Relaxed structures: amorphous SiO2/HfO2 with an oxide layer of 50% Ba and 50% Zr

Each slab has the added oxide between SiO2 below and HfO2 above. Learned potentials melted, quenched and relaxed it. DFT then relaxed only its middle, for up to 12 steps.

A slab (Ba4Hf24O108Si24Zr4), relaxed in r2SCAN:
164
Lattice="10.5 0 0 0 10.5 0 0 0 30" pbc="T T F"
O 2.17 0.05 5.518
O 4.675 0.869 5.543
O 9.89 1.242 5.477
O 7.197 1.579 5.72
O 4.207 8.718 5.88
O 5.341 3.475 5.998
Si 3.661 10.243 6.148
Si 0.76 0.581 6.171
Si 5.706 1.906 6.263
O 4.379 6.017 6.257
O 2.787 3.875 6.36
Si 8.631 1.666 6.471
Si 4.265 4.461 6.712
Si 4.683 7.5 6.87
O 0.191 9.733 6.877
O 0.354 4.46 7.028
O 1.183 1.843 7.096
O 8.65 3.185 7.06
O 6.298 7.531 7.132
Si 1.56 3.396 7.307
O 8.454 5.859 7.434
O 8.646 0.603 7.713
Si 9.352 4.511 7.663
O 3.704 10.429 7.773
O 5.608 1.663 7.88
Si 7.62 7.162 8.019
O 8.622 8.437 8.016
Si 9.533 9.768 8.02
O 3.813 7.754 8.226
O 4.452 4.374 8.336
Si 4.726 0.668 8.803
O 2.054 3.38 8.852
O 9.582 4.357 9.259
Si 3.222 4.405 9.467
O 7.122 6.651 9.463
O 10.163 10.162 9.482
O 3.642 1.494 9.629
O 2.628 5.913 9.651
Si 3.375 7.385 9.734
O 5.459 10.172 9.868
O 9.104 2.145 10.421
Si 10.146 3.39 10.478
O 4.708 7.057 10.531
O 2.567 8.608 10.479
O 7.851 10.483 10.499
Si 9.356 0.53 10.631
Si 2.628 2.111 10.696
O 1.017 2.428 10.747
Si 6.259 6.854 10.819
O 3.373 3.596 10.881
Si 6.523 9.848 11.085
O 6.83 8.271 11.381
O 2.604 0.786 11.748
O 10.184 4.446 11.692
O 6.337 5.623 11.821
Si 2.775 9.529 11.85
O 9.905 0.328 12.109
O 4.266 9.146 12.294
O 6.346 10.419 12.622
O 6.152 3.206 12.914
O 1.733 9.384 13.041
Si 5.757 4.73 13.096
Si 0.152 4.442 13.274
O 4.121 4.737 13.397
Zr 1.008 0.848 13.465
O 1.533 5.282 13.472
Ba 8.092 1.913 13.581
O 0.208 2.857 13.649
Si 5.204 9.583 13.585
O 9.444 5.238 14.03
Ba 8.503 8.285 14.142
O 5.922 8.316 14.259
Si 2.904 5.241 14.403
O 6.435 5.414 14.397
O 4.432 0.006 14.582
O 10.304 10.295 14.698
O 2.027 1.333 15.034
O 3.437 6.638 15.013
Ba 4.78 2.47 15.21
O 2.559 4.09 15.529
Hf 8.34 5.099 15.687
O 7.672 3.259 15.829
Zr 5.48 6.835 15.846
O 8.172 0.486 15.927
Ba 2.552 9.258 16.029
O 7.552 6.889 16.08
Si 9.715 0.082 16.205
Zr 1.632 2.623 16.674
O 10.386 1.422 16.841
O 9.888 4.831 16.884
O 5.186 5.134 16.889
O 9.812 9.122 16.915
O 4.629 8.174 17.142
O 5.939 1.429 17.193
O 3.257 1.834 17.419
Zr 7.839 1.968 17.454
O 1.232 3.472 18.564
O 1.203 9.825 18.581
O 9.028 6.681 18.745
O 1.017 6.835 18.716
Hf 4.829 1.711 18.826
O 6.417 3.27 18.768
Hf 5.181 4.999 18.85
O 6.339 6.757 18.848
Hf 10.15 8.421 18.809
O 8.178 0.627 18.942
O 8.921 3.226 18.895
Hf 10.125 4.909 18.865
Hf 4.861 8.208 19.126
O 5.451 10.185 19.14
O 3.774 6.35 19.398
O 3.904 3.559 19.471
O 3.24 1.22 20.077
O 8.559 8.712 20.1
O 3.21 8.663 20.212
Hf 2.122 3.043 20.302
Hf 7.718 6.819 20.322
Hf 7.124 10.232 20.29
Hf 1.902 10.268 20.319
Hf 7.596 3.405 20.444
Hf 2.098 6.87 20.351
O 8.768 5.056 20.559
O 1.172 4.966 20.702
O 6.237 4.968 20.741
O 0.826 1.516 20.783
O 6.328 1.606 20.773
O 6.15 8.378 20.8
O 0.704 8.457 20.762
O 4.323 3.245 22.385
O 9.574 3.239 22.381
O 9.568 6.749 22.382
O 4.316 6.755 22.389
O 9.564 10.25 22.38
O 4.314 10.252 22.386
O 1.601 3.247 22.574
O 6.851 3.247 22.573
O 1.594 6.749 22.581
O 6.843 6.75 22.583
O 1.592 10.25 22.58
O 6.842 10.248 22.582
Hf 0.48 1.499 22.866
Hf 5.73 1.499 22.869
Hf 0.485 4.995 22.865
Hf 5.734 4.996 22.87
Hf 0.479 8.5 22.867
Hf 5.727 8.501 22.875
Hf 3.067 3.247 23.968
Hf 8.319 3.244 23.965
Hf 3.065 6.749 23.971
Hf 8.318 6.747 23.967
Hf 8.315 10.248 23.967
Hf 3.063 10.25 23.971
O 4.358 1.499 24.343
O 9.608 1.494 24.34
O 4.362 4.998 24.339
O 9.613 4.993 24.333
O 4.357 8.504 24.347
O 9.609 8.499 24.337
O 1.916 1.502 24.395
O 7.168 1.5 24.395
O 1.921 4.996 24.394
O 7.174 4.995 24.395
O 1.916 8.499 24.394
O 7.169 8.498 24.397

A slab (Ba4Hf24O108Si24Zr4), relaxed in r2SCAN:
164
Lattice="10.5 0 0 0 10.5 0 0 0 30" pbc="T T F"
O 2.688 8.373 5.465
O 5.634 8.903 5.505
O 8.114 7.74 5.562
O 8.917 5.226 5.797
O 0.233 7.231 5.787
O 9.83 2.774 6.01
O 2.514 5.866 6.135
O 7.098 3.295 6.214
Si 9.237 6.753 6.225
Si 4.132 8.754 6.167
O 1.936 1.716 6.285
Si 1.753 7.309 6.312
Si 7.04 8.724 6.309
O 4.581 2.198 6.475
Si 8.638 3.799 6.51
O 4.945 4.82 6.455
O 7.721 10.191 6.528
Si 0.407 1.832 6.837
O 3.812 10.216 6.775
O 10.269 0.332 6.881
Si 5.612 3.394 6.879
Si 3.354 1.25 6.986
Si 3.883 5.871 7.03
O 4.424 7.41 7.055
Si 8.854 0.055 7.641
O 9.16 6.843 7.848
O 6.888 8.104 7.831
O 1.863 7.658 7.932
O 8.757 3.938 8.137
O 0.353 2.418 8.375
O 8.46 1.379 8.491
O 5.71 3.415 8.483
O 3.043 1.366 8.555
O 3.432 5.638 8.585
Si 8.254 7.881 8.702
O 9.001 9.326 8.685
Si 9.342 2.672 8.969
Si 2.546 6.866 9.21
Si 2.365 1.598 9.983
Si 6.564 3.403 9.996
O 3.388 8.001 9.999
O 0.974 0.637 10.163
O 2.196 3.184 10.171
O 5.842 9.19 10.19
O 8.328 2.996 10.262
O 1.744 5.896 10.276
O 8.389 7.485 10.265
O 0.575 8.312 10.37
O 6.337 4.924 10.545
Si 4.699 8.393 10.905
O 5.925 2.388 11.034
Si 2.306 4.56 11.039
O 3.319 1.005 11.144
Si 0.649 9.82 11.056
Si 9.66 7.949 11.154
Ba 7.192 0.274 11.44
O 3.845 4.734 11.58
O 5.202 7.032 11.62
O 9.595 9.577 11.647
Si 5.345 5.449 11.739
O 1.229 4.245 12.204
O 4.195 9.277 12.237
O 1.634 9.841 12.32
O 9.776 6.932 12.36
Si 3.136 10.473 12.387
O 5.932 5.143 13.216
O 3.287 0.837 13.721
Ba 5.167 2.662 13.682
Si 1.097 4.516 13.794
Si 9.515 6.596 13.93
O 6.88 0.679 14.112
O 10.05 5.059 14.167
O 2.142 5.584 14.252
O 7.985 6.687 14.349
O 1.069 3.025 14.499
O 10.347 7.675 14.803
Zr 6.252 6.091 15.168
O 9.318 0.698 15.265
Zr 2.016 1.425 15.285
O 1.425 9.992 15.314
Si 7.689 0.447 15.462
O 4.55 5.019 15.458
Ba 2.64 7.31 15.801
Zr 10.158 9.362 15.836
O 3.645 2.29 16.018
Ba 9.396 3.282 16.207
O 7.775 9.434 16.171
O 5.644 7.694 16.299
O 7.229 1.551 16.605
O 7.079 4.992 16.61
Zr 3.832 4.036 16.964
O 1.011 1.679 17.063
O 1.951 4.865 17.107
O 0.443 8.576 17.471
Hf 6.522 8.691 17.779
O 4.64 5.751 18.204
O 5.451 10.404 18.2
O 5.425 3.197 18.338
Hf 6.771 1.464 18.584
O 7.979 3.318 18.633
Hf 6.565 4.995 18.58
O 7.491 6.943 18.637
O 2.794 10.233 18.64
O 7.946 10.211 18.652
O 2.911 3.231 18.8
Hf 1.68 1.506 18.897
O 2.272 6.869 18.929
Hf 1.514 4.906 19.024
Hf 1.415 8.738 19.18
O 10.105 5.411 19.413
O 0.452 3.042 19.534
O 5.173 8.295 19.535
O 0.386 0.147 19.603
Hf 4.063 6.641 20.044
Hf 4.277 10.157 20.022
Hf 9.158 3.445 20.217
Hf 8.842 6.853 20.183
O 10.279 8.273 20.21
O 5.451 1.433 20.262
Hf 4.32 3.163 20.268
Hf 9.09 10.11 20.255
O 5.344 4.964 20.41
O 8.275 1.554 20.568
O 2.894 1.48 20.676
O 2.732 4.977 20.681
O 7.936 5.043 20.681
O 2.891 8.592 20.713
O 7.852 8.551 20.78
O 3.964 3.269 22.337
O 9.215 3.262 22.339
O 3.97 6.762 22.337
O 9.219 6.764 22.336
O 3.969 10.26 22.339
O 9.218 10.261 22.338
O 1.439 3.263 22.534
O 6.689 3.263 22.533
O 1.445 6.765 22.528
O 6.694 6.764 22.536
O 1.442 10.263 22.534
O 6.692 10.262 22.53
Hf 2.555 1.513 22.823
Hf 7.806 1.513 22.823
Hf 2.558 5.014 22.82
Hf 7.806 5.013 22.822
Hf 2.561 8.514 22.822
Hf 7.811 8.513 22.823
Hf 5.218 3.263 23.92
Hf 10.469 3.262 23.922
Hf 5.223 6.763 23.922
Hf 10.476 6.763 23.918
Hf 5.226 10.261 23.921
Hf 10.473 10.261 23.922
O 1.119 1.512 24.349
O 3.929 1.519 24.291
O 6.369 1.511 24.346
O 9.178 1.514 24.295
O 1.119 5.013 24.344
O 3.926 5.016 24.297
O 6.368 5.012 24.347
O 9.179 5.016 24.293
O 1.126 8.511 24.345
O 3.934 8.512 24.296
O 6.375 8.514 24.348
O 9.185 8.514 24.296

A slab (Ba4Hf24O108Si24Zr4), relaxed in r2SCAN:
164
Lattice="10.5 0 0 0 10.5 0 0 0 30" pbc="T T F"
O 8.064 9.692 5.456
O 6.904 7.275 5.697
O 8.141 2.042 5.897
O 1.685 6.778 5.967
O 9.667 7.594 5.972
O 1.143 9.414 5.961
O 4.306 6.373 6.094
Si 8.178 8.204 6.161
O 1.596 1.596 6.275
O 2.412 4.269 6.335
Si 8.206 0.493 6.451
Si 0.683 7.931 6.495
O 10.346 3.455 6.65
Si 2.838 5.842 6.621
Si 5.647 7.048 6.75
Si 0.858 0.258 6.843
Si 1.409 3.101 6.908
O 9.749 0.4 6.965
Si 8.802 3.103 6.974
O 8.108 4.556 7.149
O 6.993 0.261 7.546
O 5.395 8.51 7.479
O 7.948 8.412 7.782
O 6.148 6.028 7.898
O 0.767 7.976 8.125
O 2.857 6.079 8.215
Si 6.639 9.309 8.214
O 8.52 2.298 8.37
O 1.36 10.481 8.366
O 1.627 2.932 8.495
Si 7.375 5.182 8.466
Si 0.899 9.18 9.216
O 6.852 3.969 9.4
O 8.576 5.827 9.46
Si 2.824 7.061 9.552
O 2.298 8.613 9.835
O 6.319 9.484 9.753
Si 2.299 2.391 9.909
Si 7.825 2.617 9.868
O 3.844 1.834 9.979
O 4.349 7.131 10.098
O 10.054 9.353 10.093
O 8.808 1.268 10.457
O 6.474 1.951 10.572
O 1.878 6.336 10.63
O 2.33 3.811 10.658
O 1.483 1.361 10.92
O 8.662 3.583 10.961
Si 8.889 5.21 10.957
Si 9.22 10.401 11.07
Si 5.001 1.805 11.152
Si 1.615 4.994 11.445
Si 6.299 9.611 11.355
O 0.009 5.03 11.613
Si 4.669 7.135 11.681
O 5.219 0.271 11.807
O 7.894 9.701 11.785
O 5.863 8.181 12.001
O 4.923 5.589 12.09
O 8.209 5.972 12.142
O 10.272 0.015 12.308
O 4.544 2.945 12.299
Si 1.223 0.776 12.441
O 3.37 7.656 12.507
Si 4.096 4.43 12.876
O 2.464 4.851 12.865
O 2.302 10.121 12.922
Ba 9.445 7.717 13.378
Ba 9.274 3.174 13.452
O 1.072 1.824 13.646
Si 2.853 8.718 13.596
O 4.452 4.646 14.449
O 1.664 8.127 14.522
O 4.134 9.083 14.548
O 9.534 5.414 14.903
O 9.581 9.851 14.878
O 7.842 1.545 15.157
Si 8.373 0.026 15.631
Ba 1.383 0.155 15.75
O 7.001 9.684 15.814
Ba 1.46 5.963 15.963
O 6.726 6.702 15.952
Zr 5.173 5.344 16.136
Zr 5.211 8.94 16.181
O 6.709 4.082 16.361
Hf 8.378 5.635 16.437
O 4.28 7.174 16.886
Zr 7.552 2.373 16.993
O 9.668 7.074 17.032
O 8.94 0.546 17.101
O 9.139 3.63 17.055
O 4.095 10.32 17.057
O 3.71 4.39 17.219
O 5.807 2.136 18.547
O 5.641 5.468 18.723
O 8.34 5.543 18.696
O 5.737 8.987 18.663
O 0.411 9.172 18.732
O 3.175 1.89 18.768
O 0.327 1.988 18.823
O 0.402 5.348 18.765
O 8.308 2.06 18.918
Hf 4.529 7.249 18.927
O 8.413 8.981 18.855
Zr 4.27 3.662 18.962
Hf 9.58 7.317 18.989
Hf 4.224 0.14 19.052
Hf 9.474 0.25 19.087
Hf 9.563 3.754 19.11
O 3.213 8.791 19.264
O 3.072 6.119 19.51
Hf 1.703 1.986 20.287
Hf 6.962 5.506 20.311
Hf 6.992 8.986 20.316
Hf 6.874 2.038 20.37
O 2.778 3.727 20.398
Hf 1.543 5.372 20.39
Hf 1.571 9.143 20.354
O 2.779 0.282 20.587
O 8.042 0.268 20.575
O 8.081 3.816 20.571
O 8.114 7.217 20.562
O 5.528 0.302 20.702
O 0.512 7.277 20.692
O 0.26 0.251 20.804
O 0.275 3.699 20.828
O 5.532 3.72 20.768
O 5.551 7.273 20.762
O 1.434 2.008 22.46
O 6.689 2.004 22.468
O 1.438 5.503 22.459
O 6.689 5.498 22.464
O 1.434 9.001 22.459
O 6.683 9.007 22.466
O 4.159 2.004 22.653
O 9.41 2.008 22.664
O 4.162 5.504 22.661
O 9.41 5.507 22.656
O 4.158 9.007 22.662
O 9.403 9.004 22.651
Hf 0.019 0.254 22.94
Hf 0.025 3.758 22.945
Hf 5.276 3.753 22.948
Hf 0.023 7.257 22.941
Hf 5.272 7.255 22.948
Hf 5.274 0.256 22.951
Hf 2.686 2.003 24.044
Hf 2.686 5.503 24.047
Hf 7.939 5.504 24.049
Hf 2.683 9.004 24.046
Hf 7.937 9.003 24.048
Hf 7.937 2.005 24.054
O 1.387 0.254 24.412
O 6.64 0.258 24.427
O 1.388 3.759 24.422
O 6.64 3.754 24.426
O 1.39 7.256 24.416
O 6.643 7.254 24.418
O 9.082 0.25 24.468
O 3.828 0.258 24.472
O 3.83 3.75 24.467
O 9.084 3.759 24.473
O 3.832 7.253 24.472
O 9.085 7.257 24.469

A slab (Ba4Hf24O108Si24Zr4), relaxed in r2SCAN:
164
Lattice="10.5 0 0 0 10.5 0 0 0 29" pbc="T T F"
O 3.106 8.949 5
O 0.48 10.253 5.029
O 5.95 8.423 5.151
O 4.925 0.256 5.481
O 8.492 9.428 5.588
O 8.967 1.576 5.729
Si 4.584 9.181 5.678
Si 1.683 9.349 5.723
O 7.892 6.78 5.826
Si 9.61 0.079 5.907
Si 7.364 8.308 5.995
O 0.907 7.991 6.117
O 6.48 2.259 6.244
O 8.209 4.13 6.42
O 10.202 5.732 6.539
Si 5.309 1.259 6.685
Si 8.014 2.541 6.652
Si 8.597 5.654 6.77
O 2.145 10.183 7.035
O 3.987 2.076 7.053
Si 0.682 6.831 7.195
O 4.511 8.769 7.272
O 10.131 0.107 7.465
O 2.105 6.207 7.566
O 7.072 8.589 7.579
O 5.833 0.377 7.947
Si 1.116 0.447 8.028
O 1.533 2.036 8.013
O 8.243 2.182 8.223
Si 5.747 9.278 8.217
Si 3.064 2.583 8.251
O 3.358 4.165 8.319
O 8.265 6.064 8.32
O 0.012 7.313 8.6
Si 2.675 5.5 8.886
O 3.924 6.35 9.529
Si 9.14 6.888 9.454
O 1.365 10.238 9.457
O 3.465 1.961 9.695
O 5.497 8.889 9.728
Si 8.211 1.837 9.806
O 8.254 0.213 10.007
O 7.974 7.935 9.957
O 1.653 5.165 10.084
O 6.798 2.35 10.439
O 5.331 4.428 10.675
Si 6.589 8.243 10.723
O 9.385 2.489 10.754
Si 4.676 5.891 10.892
O 9.693 6.4 10.889
Si 1.236 10.128 11.054
Si 3.171 1.971 11.271
O 10.316 0.318 11.427
O 5.813 6.953 11.371
Si 5.843 3.113 11.457
Si 8.564 10.121 11.521
Si 2.074 4.881 11.629
O 2.448 0.578 11.712
O 2.297 3.257 11.782
O 1.313 8.683 11.775
O 6.951 9.406 11.784
O 4.628 2.127 11.978
O 3.486 5.649 11.985
Si 9.664 1.884 12.318
O 9.228 8.86 12.332
O 8.353 0.864 12.617
Zr 10.421 7.263 12.597
O 0.983 5.384 12.666
O 6.455 3.627 12.866
O 9.074 3.323 13.135
O 0.388 1.715 13.379
Si 7.673 3.429 13.895
O 8.951 7.11 14.187
Ba 7.436 9.327 14.314
Ba 1.469 10.087 14.351
O 1.134 7.466 14.466
Ba 0.825 3.754 14.643
O 7.394 2.114 14.816
O 7.65 4.637 14.987
Hf 8.306 6.268 15.772
O 6.449 7.216 15.928
Ba 4.993 1.99 15.957
O 3.711 7.394 15.972
O 9.769 10.479 16.029
O 3.205 0.133 16.168
Zr 1.761 6.771 16.169
O 10.243 5.832 16.344
O 6.835 0.122 16.443
Zr 8.5 1.606 16.449
O 2.61 4.819 16.465
O 9.736 3.157 16.748
Si 5.083 7.301 16.767
O 1.361 8.505 17.384
O 7.2 2.571 17.764
O 8.391 8.502 17.842
O 5.079 8.624 17.78
Hf 10.167 9.663 17.823
O 8.175 5.849 17.959
O 5.027 6.141 17.985
Hf 3.123 9.996 17.984
Hf 10.147 4.695 18.099
O 4.811 3.558 18.173
O 1.303 0.448 18.272
O 8.633 0.526 18.344
O 4.851 0.641 18.257
O 1.425 6.051 18.29
Hf 6.717 9.975 18.31
Hf 2.997 4.591 18.488
O 1.192 3.486 18.597
Zr 6.709 4.413 18.657
O 8.821 3.808 19.323
O 3.132 8.419 19.511
Hf 8.393 7.278 19.566
Hf 1.475 1.838 19.75
Hf 4.839 2.054 19.735
Hf 1.345 7.397 19.737
Hf 4.906 7.355 19.725
O 10.198 8.55 19.653
Hf 8.266 1.982 19.769
O 6.656 8.441 19.8
O 3.143 3.135 19.969
O 3.128 0.632 20.138
O 6.631 0.659 20.102
O 3.262 5.92 20.127
O 6.628 5.944 20.147
O 10.094 6.023 20.074
O 6.486 3.211 20.218
O 10.124 1.159 20.263
O 1.375 1.877 21.822
O 4.876 1.877 21.825
O 8.376 1.878 21.825
O 1.377 7.129 21.831
O 4.876 7.125 21.828
O 8.38 7.129 21.828
O 1.38 4.601 22.02
O 4.878 4.598 22.022
O 8.379 4.601 22.025
O 1.379 9.849 22.023
O 4.88 9.848 22.02
O 8.378 9.849 22.022
Hf 3.13 0.462 22.305
Hf 6.63 0.464 22.308
Hf 10.128 0.464 22.306
Hf 3.129 5.715 22.31
Hf 6.629 5.713 22.31
Hf 10.129 5.716 22.313
Hf 1.379 3.126 23.408
Hf 4.878 3.126 23.411
Hf 8.379 3.126 23.411
Hf 1.378 8.379 23.416
Hf 4.878 8.377 23.412
Hf 8.378 8.378 23.412
O 3.128 1.83 23.776
O 6.629 1.83 23.782
O 10.128 1.831 23.778
O 3.128 4.272 23.835
O 6.627 4.272 23.837
O 10.131 4.271 23.835
O 3.13 7.081 23.784
O 6.629 7.081 23.781
O 10.127 7.083 23.786
O 3.13 9.523 23.836
O 6.627 9.523 23.836
O 10.128 9.525 23.835

A slab (Ba4Hf24O108Si24Zr4), relaxed in r2SCAN:
164
Lattice="10.5 0 0 0 10.5 0 0 0 30" pbc="T T F"
O 5.563 3.87 5.46
O 8.309 4.967 5.474
O 2.836 3.386 5.694
O 0.028 6.51 5.733
O 0.514 9.245 5.849
O 0.252 3.848 5.957
O 1.137 1.319 6.151
Si 7.028 4.199 6.161
Si 9.777 5.136 6.196
Si 4.324 3.213 6.336
O 6.629 0.207 6.354
O 9.182 0.542 6.373
O 7.637 2.713 6.37
Si 1.472 2.885 6.43
O 4.456 1.588 6.464
O 4.326 9.26 6.513
Si 0.607 7.782 6.563
Si 0.201 0.11 6.684
Si 5.103 0.162 6.906
Si 7.81 1.194 6.869
O 2.194 7.564 6.881
O 6.644 5.121 7.457
Si 3.623 8.075 7.452
O 4.559 6.758 7.666
O 4.365 4.037 7.758
O 9.522 5.233 7.783
O 10.154 7.907 7.887
O 1.792 2.909 8.022
Si 5.218 5.362 8.225
O 0.399 10.289 8.306
O 5.194 0.178 8.514
O 7.838 1.337 8.471
O 3.38 8.829 8.878
Si 10.381 8.952 9.119
Si 9.703 4.779 9.294
O 10.07 3.166 9.366
Si 1.192 3.495 9.409
O 8.777 9.411 9.381
O 0.805 5.122 9.7
O 5.761 5.115 9.713
Si 8.258 0.408 9.752
Si 5.342 0.592 10.049
O 8.48 5.343 10.167
O 4.649 2.002 10.529
O 0.438 8.428 10.505
Si 3.69 8.661 10.504
O 6.862 0.521 10.589
O 2.232 3.108 10.561
O 9.4 0.966 10.698
Si 7.009 4.947 10.806
O 4.131 7.154 10.921
O 4.786 9.802 10.864
Si 3.655 3.031 11.371
O 7.187 3.539 11.538
O 2.553 9.182 11.509
O 4.082 4.591 11.688
O 6.416 6.053 11.847
Si 1.019 8.994 11.947
Si 4.781 6.084 12.021
Si 9.791 1.076 12.27
O 10.153 2.646 12.438
O 0.412 10.399 12.428
O 3.313 2.301 12.743
Ba 0.984 4.853 12.906
O 0.905 7.847 13.073
Ba 5.706 0.573 13.315
O 8.486 0.951 13.257
Hf 8.246 3.169 13.302
O 4.583 6.574 13.53
O 8.897 4.995 13.569
Si 2.95 2.381 14.402
O 6.523 3.046 14.43
O 6.58 9.052 14.543
O 9.524 8.811 14.594
O 1.459 1.76 14.674
Si 0.386 7.997 14.699
O 2.81 3.947 14.774
O 3.991 1.307 14.971
Hf 5.985 7.237 14.951
O 9.351 3.078 15.089
O 0.13 6.402 15.085
Zr 9.082 5.097 15.64
Zr 8.271 10.021 15.591
O 7.433 6.147 15.709
O 1.555 8.502 15.665
O 6.821 1.02 15.975
Si 6.405 2.587 16.006
Zr 0.315 2.214 16.194
Ba 2.53 6.171 16.291
O 4.704 7.527 16.294
O 9.839 0.559 16.369
O 7.433 3.565 16.847
Ba 3.908 9.941 16.777
O 5 2.809 16.87
O 0.161 4.277 16.898
O 7.958 8.808 17.085
O 1.878 2.606 17.924
Zr 3.819 3.467 18.312
O 9.028 5.243 18.649
O 1.99 10.438 18.566
O 2.374 4.986 18.703
O 5.853 10.126 18.71
O 9.284 2.716 18.758
Hf 7.519 3.842 18.821
O 5.558 4.662 18.779
O 9.181 10.479 18.835
Hf 0.455 3.927 18.895
Hf 0.416 9.262 18.907
O 1.401 7.565 19.011
Hf 7.575 9.075 18.982
O 4.033 2.088 19.69
O 9.394 8.123 19.708
O 7.058 7.285 19.782
O 4.055 7.315 19.922
O 7.157 2.196 19.975
Hf 2.22 1.017 20.203
Hf 9.147 1.312 20.237
Hf 2.379 6.334 20.239
Hf 5.617 0.78 20.264
O 0.612 2.32 20.342
Hf 5.5 6.058 20.274
Hf 8.968 6.325 20.299
O 0.363 5.247 20.608
O 0.535 10.191 20.71
O 3.858 4.894 20.838
O 7.428 4.932 20.75
O 3.859 10.346 20.818
O 7.442 10.26 20.785
O 2.151 0.929 22.392
O 5.656 0.927 22.392
O 9.155 0.931 22.393
O 2.16 6.179 22.406
O 5.659 6.178 22.406
O 9.162 6.184 22.412
O 2.155 3.653 22.597
O 5.658 3.652 22.594
O 9.158 3.656 22.601
O 2.16 8.9 22.589
O 5.658 8.898 22.59
O 9.159 8.902 22.598
Hf 0.408 4.77 22.893
Hf 3.908 4.768 22.886
Hf 7.408 4.77 22.891
Hf 0.41 10.018 22.874
Hf 3.909 10.016 22.872
Hf 7.407 10.015 22.876
Hf 2.155 2.178 23.98
Hf 5.656 2.178 23.979
Hf 9.155 2.178 23.982
Hf 2.161 7.433 23.987
Hf 5.659 7.431 23.988
Hf 9.161 7.434 23.994
O 0.403 0.883 24.349
O 3.906 0.884 24.344
O 7.405 0.883 24.349
O 0.406 3.324 24.415
O 3.906 3.325 24.41
O 7.405 3.325 24.413
O 0.416 6.137 24.369
O 3.911 6.136 24.361
O 7.409 6.136 24.366
O 0.413 8.581 24.408
O 3.909 8.581 24.408
O 7.407 8.579 24.41

A slab (Ba4Hf24O108Si24Zr4), relaxed in r2SCAN:
164
Lattice="10.5 0 0 0 10.5 0 0 0 29" pbc="T T F"
O 8.124 0.929 5.101
O 7.974 6.078 5.245
O 9.106 3.44 5.302
O 7.489 8.835 5.318
O 5.513 0.102 5.414
O 0.269 1.223 5.373
Si 9.298 1.867 5.739
Si 7.098 10.354 5.763
O 2.879 0.58 5.913
O 4.642 2.486 6.006
Si 8.251 4.642 6.024
O 5.643 7.14 6.038
Si 7.268 7.373 5.999
O 6.774 4.021 6.223
O 1.047 9.253 6.178
Si 1.318 0.357 6.294
Si 4.408 0.924 6.298
O 4.247 4.987 6.26
O 2.831 7.26 6.357
Si 5.257 3.793 6.692
Si 4.265 6.544 6.681
Si 1.547 7.996 7.084
O 7.22 0.104 7.375
O 9.171 1.807 7.359
O 9.016 5.047 7.413
O 0.276 7.023 7.367
O 8.074 7.434 7.432
O 1.049 0.831 7.83
O 4.71 0.629 7.888
Si 9.333 6.546 7.987
O 5.75 8.758 8.191
O 5.366 3.629 8.305
O 4.401 6.579 8.303
Si 6.03 10.327 8.428
Si 10.263 1.562 8.512
O 2.059 8.61 8.492
O 2.837 3.448 8.865
O 0.22 2.971 9.193
Si 5.085 7.694 9.248
O 1.044 5.332 9.411
Si 4.335 3.601 9.532
O 9.454 6.746 9.579
Si 1.504 3.834 9.698
O 9.981 0.706 9.909
O 6.099 0.16 10.003
Si 2.347 8.546 10.029
O 6.114 6.912 10.211
O 3.94 8.378 10.206
O 4.372 4.928 10.447
O 4.742 2.38 10.458
Si 0.26 6.296 10.475
O 1.455 7.395 10.738
O 1.748 9.866 10.671
Si 0.386 0.109 11.2
Si 5.425 1.112 11.192
Si 5.551 5.748 11.238
O 1.726 3.746 11.311
Ba 8.789 3.583 11.637
O 6.657 4.779 11.81
O 10.302 5.742 11.868
O 4.065 0.519 11.956
O 1.267 1.266 11.998
O 6.621 1.505 12.16
O 10.019 9.783 12.228
O 4.714 6.555 12.389
Si 2.725 1.013 12.753
Si 1.919 3.791 12.919
O 2.964 2.563 13.299
Ba 1.45 7.743 13.35
O 5.744 8.751 13.554
O 2.416 5.113 13.672
O 0.498 3.59 13.765
Si 5.219 7.234 13.764
Ba 7.976 10.398 13.848
O 2.499 10.453 13.979
O 8.547 2.673 14.145
Ba 5.817 3.328 14.058
O 6.117 6.176 14.596
O 5.448 0.926 14.85
Si 9.956 2.856 14.846
O 4.006 7.422 14.879
O 0.163 1.473 15.245
Zr 4.847 9.708 15.21
O 0.764 6.697 15.426
Zr 1.413 5.031 15.608
Zr 1.383 0.035 15.837
O 10.171 3.867 16.128
O 6.515 9.11 16.206
O 10.44 9.327 16.157
O 3.358 4.739 16.338
Zr 4.965 6.001 16.317
O 6.257 4.43 16.415
O 3.116 9.586 16.376
O 4.771 7.739 17.831
O 1.284 5.222 17.95
O 1.376 0.079 17.983
O 8.373 2.537 17.978
O 1.459 2.722 18.03
O 4.844 2.69 18.081
O 8.425 5.091 18.114
O 8.391 10.095 18.139
O 1.478 8.004 18.175
Hf 6.528 9.213 18.162
Hf 10.281 9.207 18.218
O 4.899 10.386 18.159
Hf 6.683 3.801 18.261
Hf 10.086 3.77 18.286
O 4.895 5.21 18.303
Hf 3.169 3.851 18.39
Hf 3.176 9.091 18.39
O 6.821 7.562 19.343
O 9.873 7.569 19.338
Hf 1.375 6.484 19.534
Hf 8.365 1.163 19.56
Hf 1.409 1.336 19.628
Hf 4.906 1.303 19.621
Hf 8.391 6.279 19.672
Hf 4.946 6.586 19.669
O 6.669 2.328 19.814
O 10.114 2.355 19.784
O 3.146 2.404 19.911
O 3.215 7.614 19.882
O 3.024 5.102 20.02
O 10.193 5.078 20.049
O 10.232 10.325 20.003
O 3.077 10.356 20.027
O 6.65 5.073 20.085
O 6.636 10.326 20.052
O 1.391 0.977 21.722
O 4.891 0.984 21.719
O 8.391 0.985 21.721
O 1.395 6.227 21.726
O 4.892 6.236 21.724
O 8.391 6.237 21.726
O 1.393 3.702 21.916
O 4.892 3.71 21.919
O 8.395 3.711 21.914
O 1.392 8.951 21.907
O 4.893 8.958 21.921
O 8.391 8.958 21.919
Hf 3.142 4.823 22.209
Hf 6.643 4.827 22.204
Hf 10.146 4.825 22.208
Hf 3.141 10.072 22.2
Hf 6.641 10.075 22.206
Hf 10.143 10.074 22.201
Hf 1.391 2.234 23.307
Hf 4.891 2.237 23.305
Hf 8.392 2.241 23.303
Hf 1.392 7.489 23.305
Hf 4.891 7.487 23.31
Hf 8.391 7.49 23.31
O 3.14 0.942 23.672
O 6.639 0.947 23.675
O 10.141 0.944 23.674
O 3.14 3.384 23.737
O 6.644 3.387 23.729
O 10.142 3.386 23.734
O 3.144 6.194 23.68
O 6.64 6.196 23.678
O 10.142 6.196 23.679
O 3.137 8.636 23.732
O 6.642 8.638 23.738
O 10.146 8.639 23.73
